Relaxed crystal structures

ErCuSi (P63/mmc), relaxed in r2SCAN:
{"group": "P6_3/mmc", "cell": {"a": 4.094, "c": 7.414}, "sites": [["Er", "2a", 0, 0, 0], ["Cu", "2c", "1/3", "2/3", 0.25], ["Si", "2d", "1/3", "2/3", 0.75]]}

PmCuSi (P63/mmc), relaxed in r2SCAN:
{"group": "P6_3/mmc", "cell": {"a": 4.152, "c": 7.996}, "sites": [["Pm", "2a", 0, 0, 0], ["Cu", "2c", "1/3", "2/3", 0.25], ["Si", "2d", "1/3", "2/3", 0.75]]}

NdCuSi (P-6m2), relaxed in r2SCAN:
{"group": "P-6m2", "cell": {"a": 4.093, "c": 4.217}, "sites": [["Nd", "1a", 0, 0, 0], ["Cu", "1d", "1/3", "2/3", 0.5], ["Si", "1f", "2/3", "1/3", 0.5]]}

LaCuSi (P-6m2), relaxed in r2SCAN:
{"group": "P-6m2", "cell": {"a": 4.171, "c": 4.262}, "sites": [["La", "1a", 0, 0, 0], ["Cu", "1d", "1/3", "2/3", 0.5], ["Si", "1f", "2/3", "1/3", 0.5]]}

TbCuGe (P-6m2), relaxed in r2SCAN:
{"group": "P-6m2", "cell": {"a": 4.107, "c": 3.993}, "sites": [["Tb", "1a", 0, 0, 0], ["Cu", "1d", "1/3", "2/3", 0.5], ["Ge", "1f", "2/3", "1/3", 0.5]]}

PmCuGe (P-6m2), relaxed in r2SCAN:
{"group": "P-6m2", "cell": {"a": 4.154, "c": 4.129}, "sites": [["Pm", "1a", 0, 0, 0], ["Cu", "1d", "1/3", "2/3", 0.5], ["Ge", "1f", "2/3", "1/3", 0.5]]}

PmCuSi (I41md), relaxed in r2SCAN:
{"group": "I4_1md", "cell": {"a": 4.115, "c": 14.101}, "sites": [["Pm", "4a", 0, 0, 0], ["Cu", "4a", 0, 0, 0.5862], ["Si", "4a", 0, 0, 0.4173]]}

PmCuSi (P-62m), relaxed in r2SCAN:
{"group": "P-62m", "cell": {"a": 6.909, "c": 4.198}, "sites": [["Pm", "3g", 0.5784, 0, 0.5], ["Cu", "3f", 0.235, 0, 0], ["Si", "2c", "1/3", "2/3", 0], ["Si", "1b", 0, 0, 0.5]]}
